Relaxed structures: Ba2VN3

One point defect at a time was put into Ba2VN3: N vacancy (5-fold site); V vacancy; Ba vacancy. The perfect cell has 36 atoms. Its lattice was held, and the atoms relaxed.

Ba2VN3 (Cmcm), relaxed in r2SCAN:
{"group": "Cmcm", "cell": {"a": 12.034, "b": 6.501, "c": 5.85}, "sites": [["Ba", "8g", 0.1498, 0.2721, 0.75], ["N", "4a", 0, 0, 0], ["N", "8g", 0.1256, 0.3175, 0.25], ["V", "4c", 0, 0.1741, 0.25]]}

Ba2VN3 (Cmcm), relaxed in PBEsol:
{"group": "Cmcm", "cell": {"a": 11.916, "b": 6.44, "c": 5.79}, "sites": [["Ba", "8g", 0.15, 0.2708, 0.75], ["N", "4a", 0, 0, 0], ["N", "8g", 0.127, 0.3203, 0.25], ["V", "4c", 0, 0.1763, 0.25]]}

Ba2VN3 (Cmcm), relaxed in r2SCAN+rVV10:
{"group": "Cmcm", "cell": {"a": 11.989, "b": 6.469, "c": 5.827}, "sites": [["Ba", "8g", 0.15, 0.271, 0.75], ["N", "4a", 0, 0, 0], ["N", "8g", 0.1261, 0.3186, 0.25], ["V", "4c", 0, 0.1752, 0.25]]}

A neutral N vacancy (5-fold site) in Ba2VN3 (Cmcm), 36-atom cell, spin-polarized, relaxed in r2SCAN:
35
Lattice="0 -6.5005 -5.8498 -6.017 3.2503 -5.8498 6.017 3.2503 -5.8498" pbc="T T T"
N 0.116 0.024 -14.645
Ba 1.702 -1.931 -13.275
Ba -1.883 -1.626 -13.2
V 0.083 1.135 -13.176
N -1.452 2.018 -13.167
N 1.582 2.082 -13.123
N -5.852 -3.227 -11.702
N 0.069 -0.066 -11.707
N -1.642 -2.084 -10.277
N -1.62 4.661 -10.252
V 0.023 5.384 -10.256
Ba 4.215 -1.632 -10.229
Ba -4.265 -1.327 -10.228
V -0.235 -1.058 -10.242
Ba 1.896 1.623 -10.249
Ba -1.659 1.98 -10.23
N 1.402 4.257 -10.215
N -0.034 -0.047 -8.77
N 1.369 -4.257 -7.418
N -1.427 2.202 -7.36
V -0.039 -5.345 -7.313
Ba -1.747 -1.923 -7.282
V -0.025 1.13 -7.292
Ba -4.156 1.5 -7.321
Ba 4.285 1.494 -7.311
N 1.582 1.895 -7.263
N -1.663 -4.595 -7.233
Ba 1.855 -1.631 -7.175
N -0.157 0.008 -5.831
N 1.664 -1.862 -4.425
V 0.021 -1.139 -4.369
Ba 1.71 1.688 -4.382
Ba -1.87 1.755 -4.394
N -1.358 -2.254 -4.34
N -0.032 0.003 -2.921

A neutral N vacancy (5-fold site) in Ba2VN3 (Cmcm), 36-atom cell, spin-polarized, relaxed in PBEsol:
35
Lattice="0 -6.4401 -5.7902 -5.9578 3.22 -5.7902 5.9578 3.22 -5.7902" pbc="T T T"
N 0.104 0.019 -14.497
Ba 1.697 -1.892 -13.134
Ba -1.861 -1.617 -13.071
V 0.079 1.138 -13.039
N -1.448 2.03 -13.035
N 1.59 2.066 -12.992
N -5.798 -3.194 -11.582
N 0.054 -0.059 -11.588
N -1.629 -2.09 -10.17
N -1.614 4.592 -10.151
Ba 4.172 -1.611 -10.125
Ba -4.215 -1.335 -10.123
V -0.224 -1.069 -10.138
Ba 1.871 1.605 -10.137
Ba -1.653 1.941 -10.129
N 1.41 4.211 -10.106
V 0.022 5.321 -10.15
N -0.038 -0.044 -8.682
N 1.384 -4.207 -7.34
N -1.449 2.181 -7.281
V -0.03 -5.283 -7.238
N -1.65 -4.532 -7.16
Ba -1.728 -1.891 -7.203
V -0.029 1.132 -7.221
Ba -4.12 1.484 -7.247
Ba 4.236 1.493 -7.234
N 1.572 1.906 -7.2
Ba 1.842 -1.612 -7.107
N -0.14 0.004 -5.771
N 1.653 -1.879 -4.383
N -1.374 -2.234 -4.296
V 0.021 -1.141 -4.326
Ba -1.849 1.724 -4.349
Ba 1.693 1.68 -4.341
N -0.021 0.008 -2.892

A neutral N vacancy (5-fold site) in Ba2VN3 (Cmcm), 36-atom cell, spin-polarized, relaxed in r2SCAN+rVV10:
35
Lattice="0 -6.4691 -5.8273 -5.9945 3.2346 -5.8273 5.9945 3.2346 -5.8273" pbc="T T T"
N 0.149 0.02 -14.589
Ba 1.663 -1.961 -13.211
Ba -1.902 -1.578 -13.149
V 0.103 1.132 -13.125
N -1.441 1.997 -13.124
N 1.594 2.088 -13.065
N -5.798 -3.211 -11.657
N 0.083 -0.071 -11.662
N -1.655 -2.081 -10.251
Ba 4.179 -1.666 -10.182
Ba -4.265 -1.286 -10.191
V -0.245 -1.063 -10.204
Ba 1.917 1.581 -10.206
Ba -1.617 2 -10.199
N 1.374 4.188 -10.177
N -1.629 4.677 -10.21
V 0.033 5.353 -10.216
N -0.062 -0.047 -8.737
N 1.325 -4.193 -7.399
V -0.052 -5.314 -7.282
Ba -1.734 -1.941 -7.256
V -0.034 1.127 -7.265
Ba -4.114 1.506 -7.3
Ba 4.288 1.482 -7.282
N -1.399 2.242 -7.335
N -1.692 -4.606 -7.188
Ba 1.855 -1.582 -7.153
N 1.596 1.841 -7.238
N -0.197 0.008 -5.809
N 1.689 -1.812 -4.416
V 0.028 -1.135 -4.353
Ba -1.892 1.741 -4.371
Ba 1.687 1.687 -4.364
N -1.314 -2.289 -4.315
N -0.038 0.005 -2.909

A neutral V vacancy in Ba2VN3 (Cmcm), 36-atom cell, spin-polarized, relaxed in r2SCAN:
35
Lattice="0 -6.5005 -5.8498 -6.017 3.2503 -5.8498 6.017 3.2503 -5.8498" pbc="T T T"
N 0 -0.061 -14.663
V 0 1.171 -13.235
N -1.552 2.086 -13.187
N 1.552 2.086 -13.187
Ba -1.778 -1.724 -13.046
Ba 1.778 -1.724 -13.046
N 0 0.183 -11.824
N 0 6.431 -11.73
Ba -4.332 -1.443 -10.284
Ba 4.332 -1.443 -10.284
N -1.478 4.329 -10.258
N 1.478 4.329 -10.258
N -2.035 -2.077 -10.235
N 2.035 -2.077 -10.235
Ba -1.741 1.56 -10.244
Ba 1.741 1.56 -10.244
V 0 5.297 -10.246
N 0 0.218 -8.625
N -1.499 -4.443 -7.35
N 1.499 -4.443 -7.35
Ba -1.759 -1.726 -7.438
Ba 1.759 -1.726 -7.438
V 0 -5.386 -7.331
Ba -4.207 1.504 -7.312
Ba 4.207 1.504 -7.312
V 0 1.222 -7.213
N -1.555 2.129 -7.241
N 1.555 2.129 -7.241
N 0 0.026 -5.797
N -1.515 -2.042 -4.381
N 1.515 -2.042 -4.381
V 0 -1.124 -4.39
Ba -1.899 1.687 -4.33
Ba 1.899 1.687 -4.33
N 0 -0.013 -2.913

A neutral V vacancy in Ba2VN3 (Cmcm), 36-atom cell, spin-polarized, relaxed in PBEsol:
35
Lattice="0 -6.4401 -5.7902 -5.9578 3.22 -5.7902 5.9578 3.22 -5.7902" pbc="T T T"
N 0 -0.061 -14.506
V 0 1.173 -13.09
N -1.556 2.085 -13.062
N 1.556 2.085 -13.062
Ba -1.759 -1.697 -12.914
Ba 1.759 -1.697 -12.914
N 0 0.174 -11.684
N 0 6.377 -11.606
Ba -4.285 -1.441 -10.17
Ba 4.285 -1.441 -10.17
N -2.004 -2.087 -10.126
N 2.004 -2.087 -10.126
Ba -1.722 1.544 -10.147
Ba 1.722 1.544 -10.147
N -1.484 4.277 -10.145
N 1.484 4.277 -10.145
V 0 5.235 -10.137
N 0 0.222 -8.564
Ba -1.745 -1.693 -7.364
Ba 1.745 -1.693 -7.364
V 0 -5.325 -7.253
N -1.498 -4.383 -7.274
N 1.498 -4.383 -7.274
V 0 1.226 -7.151
Ba -4.161 1.488 -7.234
Ba 4.161 1.488 -7.234
N -1.556 2.126 -7.147
N 1.556 2.126 -7.147
N 0 0.009 -5.752
V 0 -1.131 -4.35
N -1.511 -2.052 -4.344
N 1.511 -2.052 -4.344
Ba -1.876 1.677 -4.298
Ba 1.876 1.677 -4.298
N 0 -0.013 -2.89

A neutral V vacancy in Ba2VN3 (Cmcm), 36-atom cell, spin-polarized, relaxed in r2SCAN+rVV10:
35
Lattice="0 -6.4691 -5.8273 -5.9945 3.2346 -5.8273 5.9945 3.2346 -5.8273" pbc="T T T"
N 0 -0.061 -14.607
V 0 1.168 -13.181
N -1.552 2.079 -13.133
N 1.552 2.079 -13.133
Ba -1.772 -1.709 -13.003
Ba 1.772 -1.709 -13.003
N 0 0.174 -11.775
N 0 6.399 -11.684
N -2.004 -2.057 -10.195
N 2.004 -2.057 -10.195
Ba -4.31 -1.445 -10.243
Ba 4.31 -1.445 -10.243
Ba -1.738 1.545 -10.205
Ba 1.738 1.545 -10.205
N -1.481 4.301 -10.216
N 1.481 4.301 -10.216
V 0 5.263 -10.207
N 0 0.209 -8.597
Ba -1.752 -1.712 -7.401
Ba 1.752 -1.712 -7.401
V 0 -5.355 -7.3
N -1.499 -4.415 -7.32
N 1.499 -4.415 -7.32
Ba -4.188 1.498 -7.284
Ba 4.188 1.498 -7.284
V 0 1.22 -7.191
N -1.554 2.123 -7.218
N 1.554 2.123 -7.218
N 0 0.025 -5.776
N -1.513 -2.042 -4.364
N 1.513 -2.042 -4.364
V 0 -1.125 -4.373
Ba -1.888 1.683 -4.316
Ba 1.888 1.683 -4.316
N 0 -0.012 -2.903

A neutral Ba vacancy in Ba2VN3 (Cmcm), 36-atom cell, spin-polarized, relaxed in r2SCAN:
35
Lattice="0 -6.5005 -5.8498 -6.017 3.2503 -5.8498 6.017 3.2503 -5.8498" pbc="T T T"
N -0.05 -0.035 -14.596
Ba -1.784 -1.824 -13.361
N 1.252 2.293 -13.252
Ba 1.971 -1.697 -13.199
V -0.086 1.141 -13.175
N -1.756 1.808 -13.106
N 0.232 0.087 -11.723
N 1.276 -2.245 -10.254
V 0.045 -1.031 -10.278
Ba -1.943 1.559 -10.286
Ba 1.64 2.186 -10.252
N 1.903 4.923 -10.318
N -1.599 -1.696 -10.24
Ba -4.267 -1.608 -10.23
Ba 4.034 -1.568 -10.158
N -0.788 3.941 -10.177
V 0.195 5.37 -10.229
N 0.176 0.042 -8.78
N -1.445 1.982 -7.381
N 1.497 2.167 -7.431
V -0.078 -5.442 -7.251
N -1.302 -4.165 -7.32
Ba 1.513 -2.15 -7.344
Ba -1.979 -1.562 -7.287
V 0.092 1.111 -7.323
Ba -4.187 1.689 -7.306
N 1.563 -4.823 -7.115
Ba 4.129 1.267 -7.114
N -0.02 -0.097 -5.88
N 5.672 3.209 -5.796
N -1.631 -2.111 -4.463
V -0.133 -1.143 -4.369
Ba -1.014 2.184 -4.386
N 1.319 -2.149 -4.345
N -0.237 -0.122 -2.85

A neutral Ba vacancy in Ba2VN3 (Cmcm), 36-atom cell, spin-polarized, relaxed in PBEsol:
35
Lattice="0 -6.4401 -5.7902 -5.9578 3.22 -5.7902 5.9578 3.22 -5.7902" pbc="T T T"
N -0.056 -0.033 -14.446
Ba -1.759 -1.821 -13.213
N 1.279 2.26 -13.112
Ba 1.939 -1.67 -13.04
V -0.093 1.146 -13.042
N -1.745 1.846 -12.989
N 0.172 0.082 -11.601
N 1.33 -2.199 -10.16
V 0.041 -1.042 -10.166
Ba -1.926 1.541 -10.168
N 1.908 4.848 -10.202
N -1.586 -1.753 -10.123
Ba -4.221 -1.593 -10.121
Ba 4.02 -1.527 -10.066
Ba 1.631 2.137 -10.143
N -0.795 3.889 -10.082
V 0.199 5.308 -10.122
N 0.159 0.037 -8.693
N 1.495 2.177 -7.38
Ba 1.523 -2.101 -7.273
N -1.461 1.967 -7.301
V -0.066 -5.378 -7.181
N -1.316 -4.128 -7.25
Ba -1.944 -1.536 -7.218
V 0.094 1.122 -7.249
Ba -4.155 1.656 -7.238
N 1.569 -4.739 -7.03
Ba 4.069 1.291 -7.036
N 0.009 -0.086 -5.822
N 5.641 3.182 -5.734
N -1.634 -2.083 -4.449
N 1.328 -2.15 -4.297
V -0.123 -1.148 -4.329
Ba -1.134 2.097 -4.342
N -0.222 -0.122 -2.814

A neutral Ba vacancy in Ba2VN3 (Cmcm), 36-atom cell, spin-polarized, relaxed in r2SCAN+rVV10:
35
Lattice="0 -6.4691 -5.8273 -5.9945 3.2346 -5.8273 5.9945 3.2346 -5.8273" pbc="T T T"
N -0.047 -0.034 -14.538
Ba -1.762 -1.819 -13.299
Ba 1.987 -1.673 -13.157
N 1.234 2.305 -13.209
V -0.087 1.14 -13.122
N -1.765 1.782 -13.045
N 0.262 0.089 -11.677
N 1.263 -2.269 -10.219
N -1.598 -1.667 -10.203
Ba -4.259 -1.601 -10.191
V 0.058 -1.03 -10.239
Ba -1.941 1.535 -10.238
Ba 1.648 2.174 -10.213
V 0.196 5.343 -10.191
Ba 4.001 -1.569 -10.111
N -0.778 3.91 -10.138
N 0.213 0.039 -8.745
N -1.443 1.957 -7.363
N 1.497 2.18 -7.392
N -1.279 -4.112 -7.297
Ba 1.494 -2.158 -7.312
Ba -1.983 -1.528 -7.271
V 0.105 1.109 -7.294
Ba -4.172 1.699 -7.283
V -0.083 -5.412 -7.226
N 1.568 -4.824 -7.095
Ba 4.104 1.252 -7.075
N -0.013 -0.098 -5.853
N 5.633 3.197 -5.77
N -1.644 -2.111 -4.46
N -4.084 1.678 -4.456
V -0.149 -1.146 -4.35
Ba -1.013 2.179 -4.375
N 1.307 -2.145 -4.321
N -0.269 -0.124 -2.837
